Relaxed structures: P-6m2 WC(10-10) on P63mc InN(10-10)

7 cells of WC(10-10) on 3 of InN(10-10), with [2-423] along [1-21-3]; the film is strained by +4.1% and +1.4% in the plane and −1.5% along its normal. The learned potential PET-MAD placed the film on the substrate, for up to three pairs of terminations. DFT then relaxed up to 6 Å on each side of the interface, with the rest of the substrate held and the rest of the film rigid, and the same atoms of each slab alone.

The interface (35 C, 48 In, 48 N and 35 W atoms), relaxed in r2SCAN+rVV10:
166
Lattice="3.5404 5.723 0 -7.0808 5.723 0 0 0 48" pbc="T T F"
N -1.771 3.538 6.568
N 1.769 3.538 6.568
N -1.771 9.261 6.568
In -5.313 5.551 6.856
In -1.772 5.551 6.856
In 1.768 5.551 6.856
In -3.54 2.881 7.498
In 0 2.881 7.498
In -3.54 8.604 7.498
N -0.002 0.724 7.582
N -3.542 6.447 7.582
N -0.002 6.447 7.582
N -3.541 3.559 9.616
N -0.001 3.559 9.616
N -3.541 9.282 9.616
In -3.542 5.714 9.684
In -0.001 5.714 9.684
In -3.542 11.437 9.684
In -1.771 2.888 10.633
In 1.77 2.888 10.633
N -5.312 6.438 10.644
N -1.772 6.438 10.644
N 1.769 6.438 10.644
In -1.771 8.611 10.633
N -1.77 3.566 12.689
N 1.77 3.566 12.689
In -5.311 5.734 12.689
In -1.77 5.734 12.689
In 1.77 5.734 12.689
N -1.77 9.289 12.689
N 0 0.705 13.711
In -3.54 2.872 13.711
In 0 2.872 13.711
N -3.54 6.428 13.711
N 0 6.428 13.711
In -3.54 8.595 13.711
In 0 0.011 15.755
N -3.54 3.566 15.755
N 0 3.566 15.755
In -3.54 5.734 15.755
In 0 5.734 15.755
N -3.54 9.289 15.755
In -1.77 2.872 16.777
In 1.77 2.872 16.777
N -5.311 6.428 16.777
N -1.77 6.428 16.777
N 1.77 6.428 16.777
In -1.77 8.595 16.777
N -1.77 3.566 18.821
N 1.77 3.566 18.821
In -5.311 5.734 18.821
In -1.77 5.734 18.821
In 1.77 5.734 18.821
N -1.77 9.289 18.821
N 0 0.705 19.843
In -3.54 2.872 19.843
In 0 2.872 19.843
N -3.54 6.428 19.843
N 0 6.428 19.843
In -3.54 8.595 19.843
In 0 0.011 21.887
N -3.54 3.566 21.887
N 0 3.566 21.887
In -3.54 5.734 21.887
In 0 5.734 21.887
N -3.54 9.289 21.887
In -1.77 2.872 22.909
In 1.77 2.872 22.909
N -5.311 6.428 22.909
N -1.77 6.428 22.909
N 1.77 6.428 22.909
In -1.77 8.595 22.909
N -1.761 3.587 24.93
N 1.77 3.588 24.916
N -1.794 9.318 24.919
In 1.801 5.749 24.993
In -5.345 5.752 24.983
In -1.756 5.752 24.962
In 0.014 2.845 25.894
In -3.556 2.9 25.881
In -3.554 8.626 25.923
N -3.554 6.454 25.969
N 0.027 6.463 25.996
N 0.005 0.678 26.177
N 0.034 3.657 27.841
N -3.638 3.648 27.882
In -3.473 5.793 28.033
N -3.586 9.29 27.958
In -0.086 5.827 28.08
In -3.544 11.409 28.33
In -1.812 3.073 28.806
In -1.809 8.37 28.838
In 1.698 2.919 28.948
N -5.131 6.365 29.321
N 1.691 6.663 29.319
N -1.501 5.091 29.837
C -4.884 6.179 30.756
C 1.733 6.872 30.793
C 0.75 2.895 31
C -0.815 5.345 30.971
C -2.281 7.81 30.991
C -3.812 10.25 31.013
C -3.321 3.649 31.094
W 0.219 0.807 31.644
W -2.807 5.73 31.643
W -1.291 3.279 31.683
W 1.264 4.893 31.675
W -0.283 7.409 31.685
W -4.321 8.216 31.686
W -1.799 9.817 31.668
C -0.551 2.05 33.304
C 1.998 3.699 33.335
C -2.056 4.522 33.338
C -6.09 5.337 33.308
C 0.479 6.147 33.305
C -3.58 6.961 33.307
C -1.042 8.601 33.346
W -2.555 2.466 34.14
W -0.033 4.103 34.136
W -4.074 4.924 34.137
W 2.505 5.741 34.132
W -1.553 6.553 34.133
W -5.595 7.373 34.13
W -3.062 9.01 34.143
C 0.731 2.877 35.8
C -3.315 3.695 35.8
C -0.786 5.33 35.8
C -4.832 6.147 35.8
C 1.743 6.965 35.8
C -2.304 7.782 35.8
C -3.821 10.235 35.8
W 0.222 0.834 36.617
W -1.295 3.287 36.617
W 1.233 4.922 36.617
W -2.813 5.739 36.617
W -0.284 7.374 36.617
W -4.33 8.192 36.617
W -1.801 9.827 36.617
C -0.536 2.06 38.272
C 1.993 3.695 38.272
C -2.054 4.512 38.272
C -6.1 5.33 38.272
C 0.475 6.147 38.272
C -3.571 6.965 38.272
C -1.042 8.6 38.272
W -2.56 2.47 39.112
W -0.031 4.105 39.112
W -4.077 4.923 39.112
W 2.498 5.74 39.112
W -1.549 6.558 39.112
W -5.595 7.375 39.112
W -3.066 9.011 39.112
C 0.724 2.876 40.815
C -3.322 3.694 40.815
C -0.793 5.329 40.815
C -4.839 6.146 40.815
C 1.736 6.964 40.815
C -2.31 7.782 40.815
C -3.828 10.234 40.815
W 0.219 0.831 41.476
W -1.298 3.284 41.476
W 1.231 4.919 41.476
W -2.815 5.737 41.476
W -0.286 7.372 41.476
W -4.333 8.189 41.476
W -1.804 9.825 41.476

The strained slab of P-6m2 WC(10-10) alone (35 C and 35 W atoms), relaxed in r2SCAN+rVV10:
70
Lattice="3.5404 5.723 0 -7.0808 5.723 0 0 0 24" pbc="T T F"
C 0.46 2.818 6.802
C -3.587 3.636 6.802
C -1.058 5.271 6.802
C -5.104 6.089 6.802
C 1.471 6.906 6.802
C -2.575 7.724 6.802
C -4.092 10.177 6.802
W -0.048 0.775 7.363
W -1.565 3.227 7.363
W 0.964 4.862 7.363
W -3.082 5.68 7.363
W -0.553 7.315 7.363
W -4.599 8.133 7.363
W -2.071 9.768 7.363
C -0.804 2.002 9.064
C 1.725 3.637 9.064
C -2.321 4.455 9.064
C -6.367 5.272 9.064
C 0.208 6.09 9.064
C -3.839 6.907 9.064
C -1.31 8.543 9.064
W -2.827 2.411 9.865
W -0.298 4.046 9.865
W -4.345 4.864 9.865
W 2.23 5.681 9.865
W -1.816 6.499 9.865
W -5.862 7.316 9.865
W -3.333 8.952 9.865
C 0.461 2.819 11.53
C -3.585 3.637 11.53
C -1.056 5.272 11.53
C -5.102 6.09 11.53
C 1.473 6.907 11.53
C -2.573 7.725 11.53
C -4.091 10.177 11.53
W -0.048 0.776 12.347
W -1.565 3.229 12.347
W 0.964 4.864 12.347
W -3.083 5.681 12.347
W -0.554 7.317 12.347
W -4.6 8.134 12.347
W -2.071 9.769 12.347
C -0.806 2.002 14.002
C 1.723 3.637 14.002
C -2.323 4.455 14.002
C -6.369 5.272 14.002
C 0.206 6.09 14.002
C -3.84 6.907 14.002
C -1.312 8.542 14.002
W -2.83 2.412 14.842
W -0.301 4.047 14.842
W -4.347 4.865 14.842
W 2.228 5.682 14.842
W -1.818 6.5 14.842
W -5.864 7.318 14.842
W -3.336 8.953 14.842
C 0.455 2.818 16.545
C -3.592 3.636 16.545
C -1.063 5.271 16.545
C -5.109 6.089 16.545
C 1.466 6.906 16.545
C -2.58 7.724 16.545
C -4.098 10.177 16.545
W -0.05 0.773 17.206
W -1.568 3.226 17.206
W 0.961 4.861 17.206
W -3.085 5.679 17.206
W -0.556 7.314 17.206
W -4.602 8.132 17.206
W -2.073 9.767 17.206
